Relaxed surfaces of Ca8LaPt6 (R-3)

Miller indices refer to the conventional cell with roughly a = 8.6 Å, c = 18.4 Å. A slab's termination, or an adsorbate's site, needn't be the most stable one. Unless it was free, the lattice is the bulk crystal's, which may come from another functional.

A (0001) slab (16 Ca, 2 La and 12 Pt atoms), relaxed in r2SCAN+rVV10:
30
Lattice="8.4678 0 0 -4.2339 7.3334 0 0 0 25.8087" pbc="T T F"
Ca 5.699 0.048 7.808
Ca 1.426 2.374 7.808
Ca 5.577 4.912 7.808
Pt -1.385 2.485 8.96
Pt 2.774 4.891 8.96
Pt -1.389 7.29 8.96
Ca 4.234 2.444 9.866
Ca 0 0 9.951
La 0 4.889 9.976
Pt 1.381 2.47 10.844
Pt -2.786 4.903 10.844
Pt 1.405 7.295 10.844
Ca 2.815 0.143 11.929
Ca 6.936 2.366 11.929
Ca 2.95 4.824 11.929
Ca 1.283 2.51 13.88
Ca -2.702 4.967 13.88
Ca 1.419 7.19 13.88
Pt 2.829 0.039 14.965
Pt 7.02 2.431 14.965
Pt 2.853 4.864 14.965
La 4.234 2.444 15.833
Ca 0 0 15.857
Ca 0 4.889 15.943
Pt 5.623 0.043 16.849
Pt 1.46 2.442 16.849
Pt 5.619 4.848 16.849
Ca -1.343 2.422 18.001
Ca 2.808 4.959 18.001
Ca -1.465 7.286 18.001

A (11-20) slab (48 Ca, 6 La and 36 Pt atoms), relaxed in r2SCAN+rVV10:
90
Lattice="11.5066 0 0 1.913 15.464 0 0 0 28.3417" pbc="T T F"
Ca 4.58 1.892 7.824
Ca 5.318 9.649 7.79
La 1.287 7.363 7.891
Ca 1.127 2.885 9.028
Ca 5.345 5.453 8.979
Ca 6.378 13.257 9.003
Ca 2.1 10.927 9.149
Ca 8.263 0.19 9.176
Ca 9.079 7.908 9.221
Pt 11.293 5.66 9.33
Pt 3.532 8.034 9.289
Pt 2.819 0.454 9.399
Pt 12.184 13.505 9.361
Pt 6.624 2.736 9.519
Pt 7.42 10.443 9.454
Ca 10.217 11.372 9.848
Ca 9.339 3.554 10.163
Pt 11.867 8.599 10.222
Pt 10.936 0.795 10.401
Pt 3.759 3.291 10.407
Pt 4.707 11.148 10.453
Ca 3.2 13.857 10.637
Pt 8.696 13.69 10.825
Ca 5.155 0.646 10.931
Ca 2.288 5.824 10.87
Pt 7.697 5.938 10.85
Ca 5.969 8.332 10.873
Ca 2.856 9.167 11.919
Ca 1.997 1.453 12.028
Ca 10.456 6.35 12.012
Ca 11.443 13.98 11.98
La 7.234 11.506 12.124
La 6.199 3.818 12.173
Ca 10.233 1.668 13.081
Ca 11.171 9.497 13.061
Pt 8.754 4.26 13.398
Pt 9.719 12.034 13.449
Pt 1.469 6.859 13.472
Pt 5.69 9.505 13.528
Ca 3.986 12.028 13.508
Pt 2.455 14.637 13.479
Pt 4.761 1.723 13.645
Ca 7.432 7.013 13.592
Ca 8.358 14.688 13.583
Ca 3.042 4.238 13.772
Ca 4.146 7.36 14.57
Ca 11.263 4.585 14.75
Pt 2.427 9.875 14.697
Pt 1.498 2.093 14.814
Ca 12.25 12.374 14.759
Ca 5.115 15.034 14.833
Pt 5.719 4.739 14.87
Pt 9.941 7.338 14.944
Pt 6.646 12.425 14.863
Pt 10.888 15.028 14.893
Ca 7.524 2.101 15.28
Ca 8.461 9.93 15.261
La 11.461 0.092 16.218
La 0.989 7.78 16.168
Ca 8.239 5.248 16.33
Ca 5.191 10.145 16.314
Ca 4.332 2.431 16.422
Ca 9.165 13.082 16.362
Ca 2.033 10.952 17.411
Ca 1.219 3.266 17.469
Pt 10.998 5.659 17.491
Ca 4.9 5.774 17.472
Pt 11.911 13.371 17.516
Ca 5.901 13.205 17.705
Pt 2.481 0.45 17.889
Pt 3.429 8.307 17.935
Pt 7.758 10.803 17.941
Pt 6.828 2.998 18.12
Ca 9.356 8.044 18.179
Ca 8.477 0.226 18.493
Pt 12.071 8.862 18.823
Pt 11.274 1.155 18.888
Pt 4.369 11.144 18.942
Pt 7.401 5.938 19.012
Pt 8.423 13.557 18.981
Pt 3.656 3.564 19.053
Ca 9.616 3.69 19.12
Ca 5.088 0.671 19.193
Ca 10.432 11.408 19.166
Ca 6.061 8.713 19.314
Ca 2.723 13.805 19.339
Ca 1.843 6.145 19.363
La 5.901 4.235 20.451
Ca 2.608 9.706 20.517
Ca 1.87 1.949 20.552

A (2-1-13) slab (24 Ca, 3 La and 18 Pt atoms), relaxed in r2SCAN+rVV10:
45
Lattice="7.7909 0 0 3.1891 13.9261 0 0 0 25.0838" pbc="T T F"
Ca 1.934 5.694 7.88
Ca 3.318 1.253 7.958
Ca 8.039 10.316 8.099
Pt 7.276 7.44 8.637
Pt 5.782 12.234 8.551
Pt 0.925 2.962 8.714
Ca 4.644 9.27 8.77
La 6.293 4.658 8.929
Ca 3.225 13.916 8.875
Pt 5.565 1.941 9.688
Pt 4.097 6.435 9.704
Pt 10.278 11.089 9.764
Ca 7.976 13.038 10.226
Ca 9.546 8.111 10.321
Ca 3.135 3.7 10.426
Ca 5.006 11.855 11.24
Ca 6.39 7.47 11.374
Ca 7.926 2.513 11.505
Pt 5.682 4.482 11.779
Pt 4.069 9.122 11.887
Pt 10.387 13.647 11.859
Ca 4.759 1.577 12.481
La 9.567 10.885 12.542
Ca 3.396 6.267 12.602
Pt 8.748 8.123 13.225
Pt 7.275 12.647 13.196
Pt 2.472 3.362 13.305
Ca 8.02 5.331 13.578
Ca 1.765 0.374 13.71
Ca 6.338 9.915 13.843
Ca 5.02 4.144 14.658
Ca 9.589 13.659 14.763
Ca 3.368 8.731 14.858
Pt 8.857 10.681 15.32
Pt 4.058 1.408 15.38
Pt 2.59 5.902 15.396
La 1.862 3.185 16.155
Ca 8.119 7.853 16.208
Ca 6.7 12.5 16.313
Pt 0.879 0.403 16.447
Pt 7.229 4.881 16.37
Pt 5.561 9.535 16.532
Ca 3.305 11.454 16.984
Ca 4.836 6.59 17.126
Ca 6.22 2.15 17.204

A (4-3-11) slab (48 Ca, 6 La and 36 Pt atoms), relaxed in r2SCAN+rVV10:
90
Lattice="13.0801 0 0 -1.0581 14.2474 0 0 0 27.7593" pbc="T T F"
Ca 6.525 4.677 7.994
Ca 11.807 10.683 8.12
Ca 1.125 7 8.229
Pt 3.789 5.538 8.266
Ca 3.662 2.698 8.425
Pt 6.42 1.805 8.499
Ca 8.457 9.082 8.821
La 5.877 13.2 8.835
Pt 11.284 8.026 8.922
Pt 0.987 3.986 9.11
Ca 11.267 5.174 9.23
Ca 0.805 0.889 9.432
Ca 2.673 10.979 9.535
Pt 8.393 6.078 9.569
Pt 5.69 10.456 9.555
Ca 5.408 7.502 9.674
Ca 8.622 2.785 10.066
Pt -0.171 12.184 10.209
Ca 10.006 13.212 10.227
Pt 2.666 8.159 10.454
Ca -0.036 9.11 10.827
Pt 10.282 10.379 10.801
La 2.809 5.214 10.889
Pt 7.282 14.24 10.941
Ca 5.573 1.381 11.155
Pt 2.726 2.28 11.257
Pt 4.622 12.577 11.413
Ca 9.986 7.547 11.508
Ca 7.519 11.323 11.553
Ca -0.134 3.286 11.733
Ca 1.805 13.628 11.776
Pt 10.172 4.445 11.948
Ca 7.275 5.43 12.104
Pt 13.023 0.347 12.19
Ca 4.537 9.647 12.184
Ca 10.245 1.349 12.658
Pt 4.563 6.627 12.669
La 11.994 11.742 12.943
Pt 7.463 2.581 13.031
Ca 1.824 7.799 13.318
Ca 4.66 3.654 13.522
Pt 12.069 8.852 13.538
Pt 1.784 4.788 13.578
Ca 12.047 5.935 13.699
Ca 6.319 13.916 13.677
Ca 1.904 1.794 14.082
Ca 9.256 9.774 14.06
Pt 9.234 6.857 14.221
Pt 6.439 10.921 14.181
Ca 3.563 12.055 14.238
Ca 6.399 7.91 14.441
Pt 0.76 13.129 14.728
La 9.309 3.968 14.816
Ca 12.116 0.113 15.101
Pt 3.66 9.082 15.09
Pt 9.338 1.115 15.569
Ca 3.686 6.062 15.575
Ca 0.948 10.28 15.655
Pt 11.131 11.264 15.811
Ca 6.418 2.082 15.983
Ca 8.357 12.423 16.027
Ca 0.704 4.386 16.207
Pt 3.6 3.133 16.346
Ca 11.317 8.162 16.251
Pt 5.497 13.429 16.502
Ca 3.708 0.08 16.605
Pt 0.941 1.469 16.818
Ca 8.259 6.599 16.933
La 5.414 10.495 16.87
Pt 11.021 5.33 16.959
Pt 5.556 7.55 17.305
Ca 11.297 2.497 17.533
Pt 8.394 3.525 17.55
Ca -0.399 12.925 17.694
Ca 2.815 8.207 18.086
Ca 5.55 4.73 18.224
Pt 2.533 5.253 18.204
Pt -0.17 9.631 18.19
Ca 8.476 0.573 18.328
Ca 10.036 10.535 18.529
Pt 7.236 11.723 18.649
Pt 10.019 7.683 18.837
La 2.346 2.509 18.924
Ca -0.234 6.627 18.938
Ca 4.561 13.011 19.334
Pt 1.803 13.904 19.26
Ca 7.098 8.71 19.531
Pt 4.434 10.171 19.493
Ca 9.496 5.026 19.639
Ca 1.698 11.033 19.765

A (13-41) slab (48 Ca, 6 La and 36 Pt atoms), relaxed in r2SCAN+rVV10:
90
Lattice="13.0801 0 0 -1.0581 14.2474 0 0 0 28.4195" pbc="T T F"
Ca 6.738 2.676 7.931
Ca 6.486 13.317 7.947
Pt 10.524 8.664 8.71
Pt 5.355 0.429 9.004
Ca 2.655 1.612 8.966
Ca 8.114 10.172 8.971
Ca 2.578 12.367 9.048
La 8.942 6.479 9.139
Pt 12.842 1.713 9.362
Ca 10.216 2.976 9.448
Pt 5.321 11.038 9.358
Pt -0.083 13.424 9.742
Ca 3.397 8.862 9.867
Ca 9.898 13.931 9.996
Pt 8.197 1.001 10.122
Pt 7.434 4.314 10.092
Ca 4.535 5.383 10.083
Ca 11.639 10.863 10.185
Ca 0.135 4.2 10.831
Ca 12.184 7.521 10.867
Pt 1.972 6.59 10.953
Ca 5.564 2.316 11.106
Pt 9.094 8.511 11.18
La 5.425 13.084 11.295
Pt 2.819 3.231 11.351
Pt 10.227 5.297 11.397
Ca 6.288 9.516 11.732
Ca 0.752 0.981 11.885
Pt 3.624 10.874 11.977
Ca 0.968 12.104 12.125
Ca 7.229 6.272 12.289
Pt 4.471 7.427 12.419
Ca 8.543 3.004 12.458
Pt 11.062 12.876 12.489
Ca 1.814 8.786 12.899
Pt 12.087 9.696 12.903
Ca 9.223 10.683 13.026
Ca 8.327 13.977 13.121
Pt 6.502 0.812 13.423
La 2.762 5.283 13.378
Ca 3.631 1.706 13.716
Ca 10.129 7.473 13.716
Pt 6.361 11.8 13.729
Pt 0.932 3.103 13.885
Ca 11.304 4.3 13.977
Ca 3.458 12.668 14.442
Pt 0.75 13.864 14.534
Ca 12.19 1.014 14.703
Pt 8.402 5.167 14.69
Ca 4.634 9.495 14.703
Pt 9.319 1.908 14.997
La 12.001 11.684 15.041
Ca 6.436 2.991 15.299
Ca 5.54 6.284 15.393
Pt 2.676 7.272 15.517
Ca -0.131 8.181 15.521
Pt 3.701 4.091 15.93
Pt 10.292 9.54 16
Ca 6.22 13.964 15.961
Ca 7.534 10.696 16.131
Ca 0.714 4.863 16.294
Pt 11.139 6.094 16.442
Ca 1.989 1.739 16.534
Ca 8.475 7.452 16.687
Pt 4.536 11.67 17.023
La 9.338 3.884 17.124
Pt 11.944 13.736 17.068
Pt 5.669 8.456 17.239
Ca 10.257 0.404 17.314
Pt -0.29 10.377 17.466
Ca 2.579 9.447 17.552
Ca 1.548 12.767 17.588
Ca 3.124 6.104 18.235
Pt 7.624 1.719 18.297
Ca 10.228 11.585 18.336
Pt 7.329 12.653 18.327
Ca 4.865 3.037 18.424
Ca 11.366 8.105 18.553
Pt 1.766 3.544 18.677
Ca 4.547 13.991 18.972
Pt 2.979 1.007 19.058
Pt 9.442 5.929 19.061
La 5.821 10.489 19.28
Pt 10.466 2.291 19.415
Ca 12.185 4.601 19.371
Ca 6.648 6.795 19.448
Ca 0.086 1.108 19.453
Pt 4.238 8.304 19.709
Ca 9.083 0.044 20.489
Ca 8.277 3.65 20.473

A (3-1-24) slab (40 Ca, 5 La and 30 Pt atoms), relaxed in r2SCAN+rVV10 with the first 29 atoms held:
75
Lattice="7.7909 0 0 -1.4126 20.4261 0 0 0 27.9045" pbc="T T F"
Pt -0.498 14.932 11.827
Ca 0.132 4.69 11.993
Pt 5.648 6.644 12.053
Ca 4.948 16.688 12.127
Ca 3.388 8.548 12.426
Ca 1.818 0.115 12.554
Pt 0.991 10.452 12.621
Pt 7.164 1.999 12.917
Ca 6.337 12.335 12.983
Ca 4.766 3.903 13.111
Ca 1.794 16.189 13.411
Pt 2.506 5.807 13.485
Ca 0.232 7.761 13.545
Pt -0.551 17.944 13.71
La 4.966 19.79 13.952
Pt 4.104 1.209 14.194
Ca 3.321 11.392 14.36
Pt 1.047 13.346 14.42
Ca 1.759 2.964 14.494
Ca 6.577 15.25 14.793
Ca 5.007 6.818 14.921
Pt 4.18 17.154 14.988
Pt 2.562 8.701 15.284
Ca 1.735 19.038 15.35
Ca 0.165 10.605 15.478
Ca 6.395 2.465 15.778
Pt 5.696 12.509 15.852
Ca 3.421 14.463 15.912
Pt 4.051 4.221 16.077
Ca 1.959 6.947 7.876
Ca 4.941 10.388 8.179
Pt -0.471 8.626 8.412
Ca 1.465 14.682 8.366
Ca 3.323 2.721 8.664
Pt 3.022 12.435 9.031
La 6.266 6.178 9.105
Pt 0.932 4.506 9.18
Ca 3.449 18.488 9.502
Pt 4.067 8.063 9.583
Ca 1.733 9.962 9.706
Pt 2.589 0.017 9.809
Ca 0.054 1.691 9.871
Ca 5.152 13.989 10.01
Pt 5.57 3.682 10.303
Ca 0.104 17.656 10.55
Pt 2.617 15.848 10.603
Ca 3.151 5.528 10.712
Ca 6.407 9.369 11.092
Pt 5.661 19.512 11.174
Ca 4.792 1.05 11.299
Pt 4.149 11.219 11.263
La 1.827 13.131 11.591
La 1.726 6.023 16.313
Pt 7.195 7.934 16.641
Ca -1.239 18.103 16.605
Pt 4.27 20.067 16.731
Ca 4.937 9.784 16.813
Ca 0.401 13.625 17.193
Pt 0.936 3.305 17.302
Ca 3.449 1.497 17.355
Pt 5.774 15.471 17.601
Ca 6.191 5.164 17.895
Ca 3.499 17.462 18.033
Pt 0.964 19.137 18.096
Ca 1.82 9.191 18.198
Pt -0.514 11.09 18.322
Ca 0.104 0.665 18.402
Pt 2.621 14.647 18.724
La 5.078 12.975 18.799
Pt 0.531 6.718 18.873
Ca 0.23 16.432 19.24
Ca 2.088 4.471 19.538
Pt 4.024 10.527 19.492
Ca 6.403 8.765 19.726
Ca 1.594 12.206 20.028

A (4-1-32) slab (48 Ca, 6 La and 36 Pt atoms), relaxed in r2SCAN+rVV10 with the first 34 atoms held:
90
Lattice="7.7909 0 0 2.8253 24.3584 0 0 0 27.8755" pbc="T T F"
Ca 9.186 13.213 11.79
Ca 7.626 17.787 11.831
Pt 8.418 10.323 12.012
Ca 6.055 22.596 12.116
Ca 1.372 2.701 12.252
Pt 6.8 14.974 12.356
Ca 7.592 7.51 12.536
Ca 6.032 12.083 12.578
Pt 3.555 24.23 12.76
Pt 6.876 4.552 12.927
Ca 4.47 16.885 12.86
La 2.825 21.415 13.176
Pt 3.74 13.919 13.425
Ca 6.146 1.586 13.493
Pt 9.886 18.599 13.593
Ca 4.585 6.388 13.775
Ca 3.024 10.961 13.816
Pt 3.816 3.497 13.997
Ca 9.245 15.77 14.101
Ca 7.386 20.233 14.237
Pt 2.198 8.148 14.341
Ca 2.99 0.684 14.521
Ca 1.43 5.258 14.563
Pt 6.744 17.405 14.744
Ca 7.659 10.06 14.845
Pt 5.099 22.085 14.912
La 6.014 14.589 15.161
Pt 6.929 7.093 15.41
Ca 4.369 19.118 15.478
Pt 5.284 11.773 15.578
Ca 6.214 4.136 15.801
Ca 2.808 23.921 15.76
Pt 9.831 21.03 15.982
Ca 4.643 8.945 16.086
Ca 7.939 2.725 7.79
Ca 6.802 6.943 7.764
Pt 9.803 24.325 8.221
Ca 2.959 16.577 8.342
Ca 4.646 1.64 8.474
Ca 9.531 21.245 8.487
Pt 5.687 4.444 8.594
Ca 3.097 6.074 8.641
Pt 2.017 13.721 9.06
La 1.696 10.787 9.213
Pt 8.524 18.346 9.16
Ca 7.545 15.486 9.343
Pt 2.347 3.191 9.546
Ca 6.019 19.946 9.528
Pt 8.57 8.021 9.711
Ca 1.565 0.143 9.773
Pt 5.224 17.109 10.105
Ca 5.992 9.569 10.185
Ca 7.979 5.121 10.287
Pt 5.383 6.731 10.543
Ca 4.413 14.206 10.524
Pt 3.718 21.748 10.482
Ca 2.93 18.925 10.775
Ca 9.026 23.742 10.845
Pt 3.675 11.285 11.016
La 4.614 3.932 11.208
Pt 8.346 20.736 11.239
Pt 3.841 1.095 11.512
Ca 3.025 8.341 11.508
Ca 2.722 13.423 16.134
Pt 5.383 1.31 16.496
Ca 8.972 18.239 16.5
Ca 7.489 22.762 16.51
Pt 2.061 10.642 16.594
Ca 2.959 3.202 16.711
Pt 8.331 15.254 16.841
La 1.472 7.855 17.143
Pt 2.263 0.361 17.324
Pt 0.711 5.02 17.45
Ca 7.512 12.407 17.629
Pt 4.949 13.995 17.798
Ca 4.448 21.805 17.753
Ca 6.062 16.802 17.882
Ca 7.793 2.233 18.285
Ca 6.007 6.352 18.346
Pt 3.618 18.807 18.274
Pt 5.094 3.544 18.507
Ca 3.955 11.262 18.565
Pt 3.728 8.105 18.71
Ca 2.666 15.95 18.72
Ca 9.194 20.682 18.967
La 4.219 0.824 19.143
Pt 8.315 18.036 19.193
Pt 6.82 22.303 19.247
Ca 2.826 5.274 19.432
Ca 5.955 19.562 19.865

A (10-11) slab (16 Ca, 2 La and 12 Pt atoms), relaxed in r2SCAN+rVV10 with the first 12 atoms held:
30
Lattice="7.7909 0 0 -3.1891 7.1083 0 0 0 28.7931" pbc="T T F"
Pt 0.683 6.353 11.931
La 4.602 2.065 12.317
Pt 5.332 4.885 12.703
Ca 1.372 0.634 13.006
Ca 2.957 6.325 13.886
Pt -0.915 2.224 14.171
Ca -0.199 5.173 14.622
Pt 3.816 0.912 14.904
Ca 4.585 3.749 15.498
Ca 1.43 2.444 15.939
Pt 2.198 5.282 16.533
Ca 6.214 1.021 16.814
Ca 3.507 3.563 7.82
Pt 3.846 6.27 8.41
Ca 0.032 1.944 8.574
Ca 4.651 0.41 9.17
Pt 5.468 3.189 9.845
Ca -1.603 6.055 9.957
Pt 2.384 2.013 10.286
Ca 3.063 4.955 10.82
Ca 0.082 3.497 11.648
Pt -0.893 3.907 17.397
Ca -0.227 6.892 17.431
Pt 0.707 1.359 18.637
Ca 4.664 5.577 18.79
La 1.47 4.109 19.133
Pt 1.965 6.91 19.235
Ca 6.008 2.398 19.947
Ca 2.803 0.979 20.632
Pt 3.629 3.702 20.798

A (11-20) slab (24 Ca, 3 La and 18 Pt atoms), relaxed in r2SCAN+rVV10 with the first 15 atoms held:
45
Lattice="7.7909 0 0 -1.4126 11.4196 0 0 0 27.064" pbc="T T F"
Pt 2.459 8.205 12.146
Ca 4.834 10.067 12.054
Pt 0.786 0.615 12.246
Pt 5.463 4.478 12.171
Ca -0.041 6.449 12.181
Ca 3.172 2.462 12.327
Ca 0.017 3.248 13.459
Pt 2.403 5.095 13.54
Pt 5.517 1.232 13.616
Pt -0.683 8.924 13.641
Ca 1.818 10.681 13.605
Ca 4.733 7.063 13.732
La 0 0 15.01
Ca 4.801 3.869 15.01
Ca 1.577 7.55 15.01
Ca 1.804 4.507 7.787
Ca 4.787 0.855 7.853
Ca 6.534 8.359 7.967
Pt 7.206 2.495 8.203
Pt 4.124 6.399 8.242
Pt 0.935 10.381 8.186
Ca 3.161 8.943 9.133
Ca 6.369 4.948 9.256
Pt 5.613 10.833 9.275
Pt 0.888 6.913 9.398
Ca 1.587 1.331 9.451
Pt 3.901 3.199 9.453
Ca 6.22 1.846 10.79
La 3.211 5.737 10.798
Ca 0.197 9.59 10.783
Ca 1.568 4.285 16.176
Ca 4.491 0.71 16.319
Ca 6.315 8.114 16.437
Pt 6.995 2.437 16.547
Pt 0.8 10.143 16.576
Pt 3.894 6.271 16.669
Pt 5.601 10.809 17.727
Pt 3.907 3.25 17.784
Pt 0.955 6.909 17.784
Ca 3.224 8.992 17.836
Ca 6.435 4.979 17.974
Ca 1.551 1.332 18.095
La 2.827 5.416 19.18
Ca 5.782 1.519 19.268
Ca -0.271 9.182 19.274

A (3-2-12) slab (32 Ca, 4 La and 24 Pt atoms), relaxed in r2SCAN+rVV10:
60
Lattice="11.5066 0 0 4.3186 12.3466 0 0 0 26.4541" pbc="T T F"
Pt 7.8 2.246 8.177
Ca 13.567 7.309 8.346
Ca 13.301 11.95 8.32
Ca 9.049 4.814 8.726
Ca 9.41 9.676 8.842
Pt 3.757 4.977 8.868
La 5.213 2.285 9.115
Pt 3.497 9.692 9.286
Ca 5.475 7.327 9.366
Ca 5.602 11.898 9.497
Pt 10.993 7.018 9.629
Ca 12.649 4.243 9.884
Pt 10.926 12.065 9.922
Ca 12.403 9.585 10.603
Pt 6.964 9.524 10.65
Pt 2.824 1.961 10.758
Ca 8.548 1.993 10.841
Pt 14.364 11.895 11.193
Ca 8.669 7.29 11.286
Pt 10.102 4.509 11.426
Ca 8.497 11.798 11.539
Ca 4.128 4.744 11.632
Pt 5.739 2.077 11.963
La 4.333 9.577 12.034
Ca 11.759 1.772 12.104
Pt 5.851 7.086 12.343
Ca 11.786 6.799 12.352
Ca 7.371 4.53 12.7
Ca 11.608 11.881 12.808
Pt 1.624 4.351 12.993
Pt 13.245 9.451 13.461
Ca 3.261 1.921 13.647
Ca 7.498 9.272 13.754
Pt 9.017 6.716 14.111
Ca 3.083 7.003 14.102
La 10.536 4.225 14.42
Ca 14.616 12.03 14.35
Pt 9.129 11.725 14.491
Ca 10.741 9.058 14.822
Ca 6.371 2.004 14.915
Pt 4.767 9.293 15.028
Ca 6.2 6.512 15.168
Pt 12.011 1.907 15.262
Ca 6.321 11.81 15.613
Pt 12.045 11.841 15.696
Pt 7.905 4.278 15.804
Ca 2.466 4.217 15.851
Pt 3.942 1.738 16.532
Ca 13.727 9.559 16.57
Pt 3.876 6.784 16.825
Ca 9.266 1.904 16.957
Ca 9.394 6.475 17.088
Pt 11.372 4.11 17.168
La 9.655 11.517 17.339
Ca 5.459 4.126 17.612
Pt 11.112 8.825 17.586
Ca 5.82 8.988 17.728
Ca 1.568 1.852 18.134
Ca 12.808 6.493 18.108
Pt 7.069 11.556 18.277

A (10-10) slab (40 Ca, 5 La and 30 Pt atoms), relaxed in r2SCAN+rVV10:
75
Lattice="8.4678 0 0 0 18.1981 0 0 0 25.7336" pbc="T T F"
Ca 7.139 4.043 7.787
Ca 1.455 8.083 7.817
Ca 1.198 14.131 7.855
Ca 6.996 16.182 7.942
Ca 4.221 0.088 7.959
Ca 4.248 5.984 7.965
Ca 7.266 10.16 8.008
La 4.233 12.148 8.029
Pt 7.086 0.961 8.146
Ca 1.322 1.986 8.075
Pt 1.314 17.185 8.102
Pt 1.428 5.026 8.222
Pt 7.112 7.095 8.153
Pt 1.522 11.168 8.209
Pt 6.918 13.145 8.255
Pt 5.685 5.069 10.318
Pt 2.794 7.053 10.318
Ca 5.535 8.148 10.319
Pt 5.589 11.162 10.308
Pt 2.869 13.12 10.302
Ca 2.809 16.124 10.253
Pt 2.863 0.972 10.392
Ca 5.765 2.071 10.354
La 0.001 6.081 10.439
Pt 5.603 17.231 10.377
Ca 2.942 3.98 10.48
Ca 2.71 10.034 10.534
Ca 0.015 12.237 10.494
Ca 8.451 18.069 10.456
Ca 5.642 14.251 10.616
Ca 7.062 10.106 12.701
Ca 1.263 2.024 12.752
Pt 1.382 5.03 12.804
Ca 4.218 6.16 12.838
Pt 7.046 7.1 12.791
Ca 1.57 14.166 12.808
La 4.234 0 12.867
Pt 6.967 1.017 12.882
Ca 6.898 4.032 12.925
Pt 1.422 11.098 12.943
Ca 4.25 12.039 12.896
Pt 7.086 13.168 12.93
Pt 1.501 17.181 12.852
Ca 1.406 8.092 13.033
Ca 7.205 16.174 12.981
Ca 2.826 3.947 15.117
Ca 8.452 5.961 15.24
Ca 5.758 8.164 15.199
Ca 0.017 0.129 15.277
La 8.467 12.117 15.295
Ca 5.526 14.218 15.254
Pt 5.605 17.226 15.342
Pt 2.865 0.967 15.357
Pt 5.598 5.079 15.432
Pt 2.879 7.036 15.426
Ca 2.933 10.05 15.414
Pt 5.674 11.145 15.416
Pt 2.782 13.129 15.416
Ca 2.703 16.127 15.38
Ca 5.659 2.074 15.481
Pt 1.55 5.053 17.479
Pt 6.945 7.031 17.525
Pt 7.04 13.172 17.512
Pt 7.154 1.013 17.631
Pt 1.356 11.104 17.58
Pt 1.381 17.237 17.587
La 4.235 6.05 17.705
Ca 1.202 8.038 17.725
Ca 7.146 16.212 17.658
Ca 1.472 2.017 17.792
Ca 4.22 12.214 17.768
Ca 4.247 18.11 17.775
Ca 7.269 4.068 17.879
Ca 7.013 10.115 17.917
Ca 1.329 14.155 17.947

A (3-1-21) slab (32 Ca, 4 La and 24 Pt atoms), relaxed in r2SCAN+rVV10:
60
Lattice="7.7909 0 0 -1.7765 17.6449 0 0 0 26.9676" pbc="T T F"
Ca 1.438 5.609 8.052
Ca 3.617 13.744 8.38
Pt 6.801 7.156 8.455
Ca 4.805 9.424 8.79
Pt 0.584 2.919 8.937
Ca 6 4.531 9
La 0.311 0.051 9.313
Pt 3.875 6.581 9.378
Ca -0.058 13.002 9.375
Ca 1.277 8.701 9.478
Pt 2.543 11.381 9.495
Pt 5.387 15.034 10.168
Ca 2.983 3.531 10.315
Ca 2.744 16.663 10.407
Pt -0.864 10.29 10.602
Ca 4.806 12.213 11.118
Pt 2.207 0.769 11.167
Ca 6.3 7.292 11.164
Pt 2.185 13.864 11.176
Ca -0.106 2.811 11.711
Pt 5.303 4.576 11.956
Ca -0.191 15.548 11.957
Pt 5.254 17.586 12.018
Ca 3.024 6.643 12.103
La 1.487 11.11 12.179
Ca 4.588 1.695 12.614
Pt 0.709 8.404 12.859
Ca 4.356 14.947 12.97
Pt 2.295 3.659 13.129
Ca 5.957 9.945 13.331
Ca 0.057 5.668 13.636
Pt 3.719 11.954 13.838
Ca 1.659 0.666 13.998
Pt 5.306 7.209 14.108
Ca 1.427 13.918 14.353
La 4.528 4.503 14.789
Ca 2.991 8.97 14.865
Pt -1.016 15.672 14.949
Ca 6.205 0.065 15.011
Pt 0.711 11.037 15.011
Ca 6.121 12.802 15.257
Pt 3.83 1.749 15.792
Ca 1.209 3.4 15.849
Ca -0.285 8.321 15.803
Pt 3.808 14.844 15.801
Pt 6.879 5.323 16.366
Ca 1.494 16.595 16.561
Ca 3.031 12.082 16.652
Pt 0.628 0.579 16.799
Pt 3.472 4.232 17.473
Ca 4.737 6.912 17.489
Ca 6.073 2.611 17.593
Pt 2.14 9.032 17.59
La 5.703 15.562 17.655
Ca 0.015 11.082 17.967
Pt 5.43 12.694 18.03
Ca 1.21 6.189 18.178
Pt -0.787 8.457 18.512
Ca 2.397 1.869 18.587
Ca 4.576 10.004 18.915
